Relaxed structures from a DFT study of CH3CH(C)CH3 adsorbed on Al/Ni-terminated NiAl(110)

They can include metastable forms and reference structures, such as a clean host or a free molecule. Learned potentials proposed many of the starting structures, and made any amorphous part.

A slab (Al32C4H7Ni32), relaxed in rev-vdW-DF2 with the first 32 atoms held:
75
Lattice="9.9787 0 0 -3.3262 9.408 0 0 0 22.5" pbc="T T F"
Ni 0 0 6
Al 2.495 0 6
Ni 4.989 0 6
Al 7.484 0 6
Al -0.832 2.352 6
Ni 1.663 2.352 6
Al 4.158 2.352 6
Ni 6.652 2.352 6
Ni -1.663 4.704 6
Al 0.832 4.704 6
Ni 3.326 4.704 6
Al 5.821 4.704 6
Al -2.495 7.056 6
Ni 0 7.056 6
Al 2.495 7.056 6
Ni 4.989 7.056 6
Al 0.832 1.176 8.037
Ni 3.326 1.176 8.037
Al 5.821 1.176 8.037
Ni 8.316 1.176 8.037
Ni 0 3.528 8.037
Al 2.495 3.528 8.037
Ni 4.989 3.528 8.037
Al 7.484 3.528 8.037
Al -0.832 5.88 8.037
Ni 1.663 5.88 8.037
Al 4.158 5.88 8.037
Ni 6.653 5.88 8.037
Ni -1.663 8.232 8.037
Al 0.832 8.232 8.037
Ni 3.326 8.232 8.037
Al 5.821 8.232 8.037
Ni 5.008 0.012 10.049
Ni 1.674 2.345 10.021
Al 4.165 2.347 10.04
Al 0.832 4.705 10.039
Ni 3.338 4.697 10.021
Ni 8.305 4.713 10.021
Ni -0.011 7.064 10.021
Ni 4.994 7.078 10.049
Al 7.476 7.061 10.04
Al 2.494 0 10.063
Ni 6.649 2.326 10.056
Al -0.827 2.358 10.051
Al 5.821 4.704 10.064
Al 2.491 7.051 10.051
Al 4.157 9.407 10.106
Ni 6.629 9.396 10.056
Ni 3.379 1.181 11.978
Ni 5.004 3.475 11.975
Ni 0.026 3.566 11.971
Ni 1.64 5.848 11.971
Ni 6.639 5.932 11.979
Ni -1.718 8.228 11.975
Al 5.895 1.121 12.182
Al 0.901 1.2 12.162
Ni 8.47 1.396 12.155
Al 2.507 3.52 12.167
Al 7.483 3.602 12.163
Al 4.162 5.804 12.166
Al -0.843 5.889 12.167
Ni 3.169 8.011 12.153
Al 0.758 8.211 12.166
Al 5.744 8.284 12.183
C 7.486 0.002 13.098
C 4.095 9.319 14.64
H 5.687 1.24 14.873
H 5.998 8.248 14.885
H 3.498 8.416 14.881
H 9.437 0.608 15.094
H 7.267 2.039 15.091
C 6.706 1.109 15.278
C 5.475 9.135 15.284
H 6.613 0.972 16.366
H 5.381 9.001 16.372

A slab (Al32C4H7Ni32), relaxed in rev-vdW-DF2 with the first 32 atoms held:
75
Lattice="9.9787 0 0 -3.3262 9.408 0 0 0 22.5" pbc="T T F"
Ni 0 0 6
Al 2.495 0 6
Ni 4.989 0 6
Al 7.484 0 6
Al -0.832 2.352 6
Ni 1.663 2.352 6
Al 4.158 2.352 6
Ni 6.652 2.352 6
Ni -1.663 4.704 6
Al 0.832 4.704 6
Ni 3.326 4.704 6
Al 5.821 4.704 6
Al -2.495 7.056 6
Ni 0 7.056 6
Al 2.495 7.056 6
Ni 4.989 7.056 6
Al 0.832 1.176 8.037
Ni 3.326 1.176 8.037
Al 5.821 1.176 8.037
Ni 8.316 1.176 8.037
Ni 0 3.528 8.037
Al 2.495 3.528 8.037
Ni 4.989 3.528 8.037
Al 7.484 3.528 8.037
Al -0.832 5.88 8.037
Ni 1.663 5.88 8.037
Al 4.158 5.88 8.037
Ni 6.653 5.88 8.037
Ni -1.663 8.232 8.037
Al 0.832 8.232 8.037
Ni 3.326 8.232 8.037
Al 5.821 8.232 8.037
Ni 4.994 0.023 10.048
Al 7.474 0.007 10.041
Ni 9.962 0.006 10.021
Ni 6.632 2.34 10.048
Ni -1.651 4.697 10.022
Al 0.84 4.698 10.042
Al 5.826 4.711 10.046
Ni 0.011 7.047 10.022
Al -2.495 7.057 10.037
Ni 4.978 7.069 10.021
Al -0.837 9.401 10.046
Al -0.832 2.353 10.066
Ni 1.687 2.366 10.06
Al 4.157 2.353 10.108
Ni 3.321 4.677 10.059
Al 2.494 7.056 10.066
Ni 8.259 1.169 11.981
Ni 0.055 3.535 11.98
Ni 1.676 5.827 11.98
Ni 6.677 5.915 11.966
Ni -1.687 8.199 11.966
Ni 3.315 8.288 11.982
Ni 3.183 0.959 12.138
Ni 5.146 3.735 12.138
Al 0.761 1.154 12.151
Al 5.744 1.231 12.184
Al 2.567 3.478 12.213
Al 7.554 3.548 12.163
Al -0.82 5.873 12.168
Al 4.156 5.954 12.151
Al 0.837 8.16 12.165
Al 5.811 8.24 12.172
C 4.147 2.361 13.113
C 4.237 2.295 14.656
H 2.819 0.639 14.897
H 5.106 1.65 14.908
H 5.405 4.135 14.891
H 2.104 2.255 15.109
H 3.653 4.345 15.119
C 3.004 1.646 15.3
C 4.5 3.662 15.302
H 3.137 1.569 16.391
H 4.622 3.555 16.391

A slab (Al32C4H7Ni32), relaxed in rev-vdW-DF2 with the first 32 atoms held:
75
Lattice="9.9787 0 0 -3.3262 9.408 0 0 0 22.5" pbc="T T F"
Ni 0 0 6
Al 2.495 0 6
Ni 4.989 0 6
Al 7.484 0 6
Al -0.832 2.352 6
Ni 1.663 2.352 6
Al 4.158 2.352 6
Ni 6.652 2.352 6
Ni -1.663 4.704 6
Al 0.832 4.704 6
Ni 3.326 4.704 6
Al 5.821 4.704 6
Al -2.495 7.056 6
Ni 0 7.056 6
Al 2.495 7.056 6
Ni 4.989 7.056 6
Al 0.832 1.176 8.037
Ni 3.326 1.176 8.037
Al 5.821 1.176 8.037
Ni 8.316 1.176 8.037
Ni 0 3.528 8.037
Al 2.495 3.528 8.037
Ni 4.989 3.528 8.037
Al 7.484 3.528 8.037
Al -0.832 5.88 8.037
Ni 1.663 5.88 8.037
Al 4.158 5.88 8.037
Ni 6.653 5.88 8.037
Ni -1.663 8.232 8.037
Al 0.832 8.232 8.037
Ni 3.326 8.232 8.037
Al 5.821 8.232 8.037
Ni 1.675 2.344 10.021
Al -0.831 2.353 10.039
Ni 6.642 2.36 10.021
Ni 3.331 4.726 10.049
Al 5.814 4.709 10.04
Ni 8.305 4.712 10.021
Ni 0.019 7.067 10.049
Ni -3.315 9.401 10.021
Al -0.824 9.402 10.04
Al 7.488 0.006 10.051
Al 4.158 2.352 10.063
Al 0.828 4.699 10.051
Ni 4.966 7.044 10.056
Al -2.495 7.056 10.064
Al 2.494 7.054 10.106
Ni 1.659 9.381 10.056
Ni 3.341 1.123 11.975
Ni 8.342 1.213 11.971
Ni -0.023 3.496 11.971
Ni 4.976 3.58 11.979
Ni 6.598 5.876 11.975
Ni -1.609 8.236 11.979
Al 0.844 1.168 12.167
Al 5.821 1.249 12.162
Al 2.499 3.452 12.166
Al 7.473 3.537 12.167
Ni 1.506 5.658 12.153
Al -0.905 5.859 12.166
Al 4.081 5.931 12.182
Al 0.906 8.177 12.183
Al 5.89 8.256 12.162
Ni 3.482 8.451 12.156
C 2.497 7.058 13.098
C 2.432 6.965 14.64
H 4.297 5.828 14.879
H 1.805 6.083 14.88
H 0.745 8.353 14.88
H 4.47 7.591 15.095
H 2.352 9.097 15.094
C 3.805 6.732 15.281
C 1.76 8.186 15.281
H 3.708 6.597 16.37
H 1.665 8.051 16.37
